Relaxed structures: F-43m GaSb(110) on Pnma PbBr2(100)

5 cells of GaSb(110) on 3 of PbBr2(100), with [1-11] along [011]; the film is strained by +4.9% and −1.8% in the plane and −1.4% along its normal. The learned potential PET-MAD placed the film on the substrate, for up to three pairs of terminations. DFT then relaxed up to 6 Å on each side of the interface, with the rest of the substrate held and the rest of the film rigid, and the same atoms of each slab alone.

The interface (60 Br, 55 Ga, 30 Pb and 55 Sb atoms), relaxed in r2SCAN+rVV10:
200
Lattice="4.7317 9.5743 0 -9.4634 9.5743 0 0 0 57.6" pbc="T T F"
Br -5.886 6.446 7.285
Br -1.154 6.446 7.285
Br -5.886 16.02 7.285
Br -8.27 9.353 8.198
Br -3.538 9.353 8.198
Br 1.194 9.353 8.198
Pb -3.482 6.343 9.053
Pb 1.25 6.343 9.053
Pb -3.482 15.918 9.053
Pb -5.918 10.669 9.619
Pb -1.186 10.669 9.619
Pb 3.546 10.669 9.619
Br -1.181 4.074 10.013
Br -5.912 13.649 10.013
Br -1.18 13.649 10.013
Br -5.919 8.073 11.127
Br -1.187 8.073 11.127
Br 3.545 8.073 11.127
Br -8.279 11.191 11.581
Br -3.547 11.191 11.581
Br 1.185 11.191 11.581
Br -3.548 5.545 12.465
Br 1.183 5.545 12.465
Br -3.548 15.12 12.465
Pb -8.28 8.703 13.207
Pb -3.549 8.703 13.207
Pb 1.183 8.703 13.207
Pb -1.183 3.916 13.462
Pb -5.915 13.49 13.462
Pb -1.183 13.49 13.462
Br -5.915 10.324 14.198
Br -1.183 10.324 14.198
Br 3.549 10.324 14.198
Br -5.915 6.341 15.195
Br -1.183 6.341 15.195
Br -5.915 15.915 15.195
Br 1.183 3.233 15.48
Br -3.549 12.808 15.48
Br 1.183 12.808 15.48
Br -8.28 8.825 16.477
Br -3.549 8.825 16.477
Br 1.183 8.825 16.477
Pb -3.549 5.658 17.212
Pb 1.183 5.658 17.212
Pb -3.549 15.233 17.212
Pb -5.915 10.445 17.468
Pb -1.183 10.445 17.468
Pb 3.549 10.445 17.468
Br -1.183 4.037 18.203
Br -5.915 13.612 18.203
Br -1.183 13.612 18.203
Br -5.915 8.021 19.2
Br -1.183 8.021 19.2
Br 3.549 8.021 19.2
Br -8.28 11.128 19.485
Br -3.549 11.128 19.485
Br 1.183 11.128 19.485
Br -3.549 5.537 20.482
Br 1.183 5.537 20.482
Br -3.549 15.111 20.482
Pb -8.28 8.703 21.218
Pb -3.549 8.703 21.218
Pb 1.183 8.703 21.218
Pb -1.183 3.916 21.473
Pb -5.915 13.49 21.473
Pb -1.183 13.49 21.473
Br -5.946 10.315 22.063
Br -1.135 10.343 22.281
Br 3.524 10.312 22.336
Br -5.933 6.554 22.89
Br -1.266 6.499 23.048
Br -5.799 15.979 23.205
Br 1.409 3.224 23.402
Br -3.74 12.722 23.421
Br 1.174 8.51 24.524
Br -3.926 9.106 24.683
Br -7.879 8.9 24.838
Br -0.562 13.168 24.762
Pb -3.332 15.293 24.797
Br -1.71 3.574 24.883
Pb 0.753 5.548 25.145
Pb -1.213 10.248 25.413
Pb -5.94 11.007 25.638
Pb -3.506 5.669 25.921
Pb 3.803 10.019 25.904
Br -5.558 14.19 26.705
Br 0.789 2.526 27.152
Br -1.489 15.862 27.164
Br 1.19 10.298 27.299
Br -1.991 8.075 27.384
Sb 0.857 6.302 28.541
Sb -2.045 12.064 28.52
Sb -4.861 17.825 28.541
Sb -5.639 10.055 28.618
Sb -2.894 4.372 28.7
Ga -6.054 15.473 28.929
Ga -7.012 7.847 29.011
Ga -0.291 4.01 29.093
Ga -3.064 9.713 29.119
Ga 0.469 11.746 29.19
Ga 0.216 7.637 30.81
Ga 3.963 9.546 30.809
Ga -6.396 11.486 30.777
Ga -2.646 13.371 30.783
Ga -3.599 5.771 30.854
Sb -5.234 13.883 30.877
Sb -1.493 15.786 30.938
Sb 0.447 2.337 30.965
Sb 1.362 10.047 30.997
Sb -2.378 8.109 31.052
Ga -0.277 3.835 33.048
Sb -2.894 4.315 33.002
Sb 0.909 6.224 32.988
Ga -6.91 7.67 33.049
Sb -5.732 10.069 32.979
Sb -1.946 11.995 32.991
Ga -5.949 15.312 33.022
Sb -4.79 17.716 32.988
Ga -3.124 9.613 33.09
Ga 0.658 11.504 33.083
Sb 0.427 2.388 35.155
Ga -3.585 5.741 35.154
Ga 0.2 7.656 35.154
Sb -2.412 8.133 35.155
Ga 3.986 9.57 35.154
Sb 1.373 10.048 35.155
Ga -6.424 11.485 35.154
Ga -2.639 13.4 35.154
Sb -5.251 13.878 35.155
Sb -1.466 15.792 35.155
Ga -0.273 3.826 37.285
Sb -2.886 4.303 37.285
Sb 0.9 6.218 37.285
Ga -6.897 7.656 37.285
Ga -3.112 9.57 37.285
Sb -5.725 10.048 37.285
Ga 0.673 11.485 37.285
Sb -1.939 11.963 37.285
Ga -5.951 15.315 37.285
Sb -4.778 17.707 37.285
Sb 0.427 2.388 39.416
Ga -3.585 5.741 39.415
Ga 0.2 7.656 39.415
Sb -2.412 8.133 39.416
Ga 3.986 9.57 39.415
Sb 1.373 10.048 39.416
Ga -6.424 11.485 39.415
Ga -2.639 13.4 39.415
Sb -5.251 13.878 39.416
Sb -1.466 15.792 39.416
Ga -0.273 3.826 41.546
Sb -2.886 4.303 41.546
Sb 0.9 6.218 41.546
Ga -6.897 7.656 41.546
Ga -3.112 9.57 41.546
Sb -5.725 10.048 41.546
Ga 0.673 11.485 41.546
Sb -1.939 11.963 41.546
Ga -5.951 15.315 41.546
Sb -4.778 17.707 41.546
Sb 0.427 2.388 43.677
Ga -3.585 5.741 43.676
Ga 0.2 7.656 43.676
Sb -2.412 8.133 43.677
Ga 3.986 9.57 43.676
Sb 1.373 10.048 43.677
Ga -6.424 11.485 43.676
Ga -2.639 13.4 43.676
Sb -5.251 13.878 43.677
Sb -1.466 15.792 43.677
Ga -0.275 3.834 45.796
Sb -2.892 4.319 45.821
Sb 0.893 6.234 45.821
Ga -6.9 7.664 45.796
Ga -3.114 9.579 45.796
Sb -5.731 10.064 45.821
Ga 0.671 11.494 45.796
Sb -1.946 11.979 45.821
Ga -5.953 15.324 45.796
Sb -4.785 17.723 45.821
Sb 0.438 2.375 47.915
Sb -2.401 8.12 47.915
Sb 1.385 10.034 47.915
Sb -5.24 13.864 47.915
Sb -1.454 15.779 47.915
Ga -3.569 5.721 48.019
Ga 0.216 7.636 48.019
Ga 4.002 9.551 48.019
Ga -6.408 11.466 48.019
Ga -2.623 13.381 48.019
Ga -0.487 4.235 49.516
Ga -7.111 8.065 49.516
Ga -3.326 9.979 49.516
Ga 0.459 11.894 49.516
Ga -6.165 15.724 49.516
Sb -2.976 4.46 50.298
Sb 0.81 6.375 50.298
Sb -5.815 10.205 50.298
Sb -2.029 12.12 50.298
Sb -4.868 17.864 50.298

The strained slab of F-43m GaSb(110) alone (55 Ga and 55 Sb atoms), relaxed in r2SCAN+rVV10:
110
Lattice="4.7317 9.5743 0 -9.4634 9.5743 0 0 0 35.84" pbc="T T F"
Sb -2.967 4.437 7.05
Sb 0.819 6.351 7.05
Sb -5.806 10.181 7.05
Sb -2.021 12.096 7.05
Sb -4.86 17.841 7.05
Ga -0.48 4.213 7.821
Ga -7.105 8.043 7.821
Ga -3.32 9.957 7.821
Ga 0.466 11.872 7.821
Ga -6.158 15.702 7.821
Ga -3.571 5.701 9.33
Ga 0.215 7.615 9.33
Ga 4 9.53 9.33
Ga -6.41 11.445 9.33
Ga -2.624 13.36 9.33
Sb 0.443 2.347 9.418
Sb -2.396 8.091 9.419
Sb 1.389 10.006 9.419
Sb -5.235 13.836 9.419
Sb -1.45 15.751 9.419
Ga -0.277 3.822 11.541
Sb -2.89 4.306 11.515
Sb 0.895 6.221 11.515
Ga -6.902 7.652 11.541
Ga -3.117 9.567 11.541
Sb -5.729 10.05 11.515
Ga 0.669 11.482 11.541
Sb -1.944 11.965 11.515
Ga -5.955 15.312 11.541
Sb -4.783 17.71 11.515
Sb 0.428 2.376 13.659
Ga -3.584 5.728 13.659
Ga 0.202 7.643 13.659
Sb -2.411 8.121 13.659
Ga 3.987 9.558 13.659
Sb 1.374 10.036 13.659
Ga -6.423 11.473 13.659
Ga -2.637 13.388 13.659
Sb -5.25 13.865 13.659
Sb -1.465 15.78 13.659
Ga -0.272 3.813 15.789
Sb -2.884 4.291 15.79
Sb 0.901 6.206 15.79
Ga -6.896 7.643 15.789
Ga -3.111 9.558 15.789
Sb -5.723 10.036 15.79
Ga 0.675 11.473 15.789
Sb -1.938 11.95 15.79
Ga -5.95 15.303 15.789
Sb -4.777 17.695 15.79
Sb 0.428 2.376 17.92
Ga -3.584 5.728 17.919
Ga 0.202 7.643 17.919
Sb -2.411 8.121 17.92
Ga 3.987 9.558 17.919
Sb 1.374 10.036 17.92
Ga -6.423 11.473 17.919
Ga -2.637 13.388 17.919
Sb -5.25 13.865 17.92
Sb -1.465 15.78 17.92
Ga -0.272 3.813 20.05
Ga -6.896 7.643 20.05
Ga -3.111 9.558 20.05
Ga 0.675 11.473 20.05
Ga -5.95 15.303 20.05
Sb -2.884 4.291 20.05
Sb 0.901 6.206 20.05
Sb -5.723 10.036 20.05
Sb -1.938 11.95 20.05
Sb -4.777 17.695 20.05
Sb 0.428 2.376 22.181
Ga -3.584 5.728 22.18
Ga 0.202 7.643 22.18
Sb -2.411 8.121 22.181
Ga 3.987 9.558 22.18
Sb 1.374 10.036 22.181
Ga -6.423 11.473 22.18
Ga -2.637 13.388 22.18
Sb -5.25 13.865 22.181
Sb -1.465 15.78 22.181
Ga -0.274 3.822 24.301
Sb -2.89 4.307 24.325
Sb 0.895 6.222 24.325
Ga -6.898 7.652 24.301
Ga -3.113 9.567 24.301
Sb -5.73 10.051 24.325
Ga 0.672 11.481 24.301
Sb -1.944 11.966 24.325
Ga -5.952 15.311 24.301
Sb -4.783 17.711 24.325
Sb 0.44 2.363 26.419
Sb -2.399 8.107 26.419
Sb 1.386 10.022 26.419
Sb -5.238 13.852 26.419
Sb -1.453 15.767 26.419
Ga -3.568 5.709 26.523
Ga 0.218 7.624 26.523
Ga 4.003 9.539 26.523
Ga -6.407 11.453 26.523
Ga -2.621 13.368 26.523
Ga -0.486 4.222 28.021
Ga -7.11 8.052 28.021
Ga -3.325 9.967 28.021
Ga 0.461 11.882 28.021
Ga -6.164 15.712 28.021
Sb -2.974 4.448 28.802
Sb 0.811 6.363 28.802
Sb -5.813 10.193 28.802
Sb -2.028 12.107 28.802
Sb -4.867 17.852 28.802

The interface (60 Br, 55 Ga, 30 Pb and 55 Sb atoms), relaxed in r2SCAN+rVV10:
200
Lattice="4.7317 9.5743 0 -9.4634 9.5743 0 0 0 60.48" pbc="T T F"
Br -3.547 4.79 7.418
Br 1.184 4.79 7.418
Br -3.547 14.365 7.418
Pb -1.185 3.89 8.914
Pb -5.916 13.465 8.914
Pb -1.185 13.465 8.914
Br -5.914 6.201 10.477
Br -1.183 6.201 10.477
Br -5.914 15.776 10.477
Br 1.186 3.035 10.944
Br -3.546 12.609 10.944
Br 1.186 12.609 10.944
Br -8.281 8.888 11.69
Br -3.55 8.888 11.69
Br 1.182 8.888 11.69
Pb -3.549 5.577 12.527
Pb 1.183 5.577 12.527
Pb -3.549 15.151 12.527
Pb -5.919 10.359 12.888
Pb -1.187 10.359 12.888
Pb 3.545 10.359 12.888
Br -1.184 4.048 13.608
Br -5.916 13.622 13.608
Br -1.184 13.622 13.608
Br -5.915 8.021 14.598
Br -1.183 8.021 14.598
Br 3.549 8.021 14.598
Br -8.28 11.128 14.883
Br -3.549 11.128 14.883
Br 1.183 11.128 14.883
Br -3.549 5.537 15.88
Br 1.183 5.537 15.88
Br -3.549 15.111 15.88
Pb -8.28 8.703 16.615
Pb -3.549 8.703 16.615
Pb 1.183 8.703 16.615
Pb -1.183 3.916 16.871
Pb -5.915 13.49 16.871
Pb -1.183 13.49 16.871
Br -5.915 10.324 17.606
Br -1.183 10.324 17.606
Br 3.549 10.324 17.606
Br -5.915 6.341 18.603
Br -1.183 6.341 18.603
Br -5.915 15.915 18.603
Br 1.183 3.233 18.888
Br -3.549 12.808 18.888
Br 1.183 12.808 18.888
Br -8.28 8.825 19.885
Br -3.549 8.825 19.885
Br 1.183 8.825 19.885
Pb -3.549 5.658 20.621
Pb 1.183 5.658 20.621
Pb -3.549 15.233 20.621
Pb -5.915 10.445 20.876
Pb -1.183 10.445 20.876
Pb 3.549 10.445 20.876
Br -1.183 4.037 21.612
Br -5.915 13.612 21.612
Br -1.183 13.612 21.612
Br -5.915 8.021 22.609
Br -1.183 8.021 22.609
Br 3.549 8.021 22.609
Br -8.28 11.128 22.893
Br -3.549 11.128 22.893
Br 1.183 11.128 22.893
Br -3.569 5.492 23.824
Br 1.249 5.532 23.907
Br -3.56 15.056 23.931
Pb -8.332 8.779 24.558
Pb -3.543 8.764 24.566
Pb 1.122 8.781 24.611
Pb -1.155 13.481 24.843
Pb -1.118 3.924 24.942
Pb -5.932 13.401 25.064
Br 3.515 10.19 25.799
Br -5.895 10.26 25.775
Br -1.192 10.319 25.784
Br -5.871 6.653 26.337
Br -1.233 6.588 26.359
Br -5.87 15.963 26.703
Br 1.132 3.262 26.919
Br 1.29 13.024 26.957
Br -3.625 12.914 27.154
Pb -3.714 5.989 28.27
Pb -3.368 15.457 28.416
Pb 1.132 5.854 28.47
Br 2.286 8.345 29.679
Br -1.024 14.051 29.748
Br -1.366 6.673 29.995
Sb -2.154 2.711 31.168
Sb -4.952 8.36 31.205
Sb -1.142 10.3 31.196
Sb 1.608 4.661 31.385
Sb -4.157 16.096 31.442
Ga 2.73 7.024 31.76
Ga 0.038 12.568 31.826
Ga -0.974 4.948 31.893
Ga -3.62 10.519 31.931
Ga -7.435 8.655 31.953
Ga 3.143 11.023 33.449
Ga -4.356 7.103 33.539
Ga -0.611 9.069 33.517
Ga -7.16 12.82 33.542
Sb -8.422 10.474 33.58
Sb -4.565 12.339 33.593
Ga -3.377 14.723 33.591
Sb -1.75 6.662 33.722
Sb 2.002 8.626 33.684
Sb -0.778 14.285 33.653
Sb -2.201 2.779 35.707
Sb 1.578 4.696 35.694
Ga 2.738 7.107 35.738
Sb -5.065 8.527 35.702
Ga -7.676 9.013 35.726
Sb -1.266 10.447 35.718
Sb -4.116 16.183 35.713
Ga -1.04 5.167 35.779
Ga -3.872 10.91 35.754
Ga -0.08 12.834 35.764
Sb -1.746 6.625 37.861
Ga -4.359 7.102 37.861
Sb 2.039 8.539 37.861
Ga -0.574 9.017 37.861
Sb -8.371 10.454 37.861
Ga 3.212 10.932 37.861
Sb -4.585 12.369 37.861
Ga -7.198 12.847 37.861
Sb -0.8 14.284 37.861
Ga -3.413 14.761 37.861
Sb -2.219 2.795 39.992
Sb 1.566 4.71 39.992
Ga -1.047 5.187 39.991
Ga 2.739 7.102 39.991
Sb -5.058 8.539 39.992
Ga -7.671 9.017 39.991
Sb -1.273 10.454 39.992
Ga -3.886 10.932 39.991
Ga -0.101 12.847 39.991
Sb -4.112 16.199 39.992
Sb -1.746 6.625 42.122
Ga -4.359 7.102 42.121
Sb 2.039 8.539 42.122
Ga -0.574 9.017 42.121
Sb -8.371 10.454 42.122
Ga 3.212 10.932 42.121
Sb -4.585 12.369 42.122
Ga -7.198 12.847 42.121
Sb -0.8 14.284 42.122
Ga -3.413 14.761 42.121
Sb -2.219 2.795 44.253
Sb 1.566 4.71 44.253
Ga -1.047 5.187 44.252
Ga 2.739 7.102 44.252
Sb -5.058 8.539 44.253
Ga -7.671 9.017 44.252
Sb -1.273 10.454 44.253
Ga -3.886 10.932 44.252
Ga -0.101 12.847 44.252
Sb -4.112 16.199 44.253
Sb -1.746 6.625 46.383
Ga -4.359 7.102 46.382
Sb 2.039 8.539 46.383
Ga -0.574 9.017 46.382
Sb -8.371 10.454 46.383
Ga 3.212 10.932 46.382
Sb -4.585 12.369 46.383
Ga -7.198 12.847 46.382
Sb -0.8 14.284 46.383
Ga -3.413 14.761 46.382
Sb -2.213 2.779 48.527
Sb 1.572 4.694 48.527
Ga -1.044 5.179 48.503
Ga 2.741 7.093 48.503
Sb -5.052 8.524 48.527
Ga -7.669 9.008 48.503
Sb -1.267 10.438 48.527
Ga -3.883 10.923 48.503
Ga -0.098 12.838 48.503
Sb -4.106 16.183 48.527
Sb -1.758 6.638 50.622
Sb 2.027 8.553 50.622
Sb -8.383 10.468 50.622
Sb -4.597 12.383 50.622
Sb -0.812 14.297 50.622
Ga -4.375 7.122 50.725
Ga -0.59 9.036 50.725
Ga 3.196 10.951 50.725
Ga -7.214 12.866 50.725
Ga -3.429 14.781 50.725
Ga -0.833 4.778 52.223
Ga 2.953 6.693 52.223
Ga -7.457 8.608 52.223
Ga -3.672 10.523 52.223
Ga 0.114 12.438 52.223
Sb -2.129 2.638 53.004
Sb 1.656 4.553 53.004
Sb -4.968 8.382 53.004
Sb -1.183 10.297 53.004
Sb -4.022 16.042 53.004
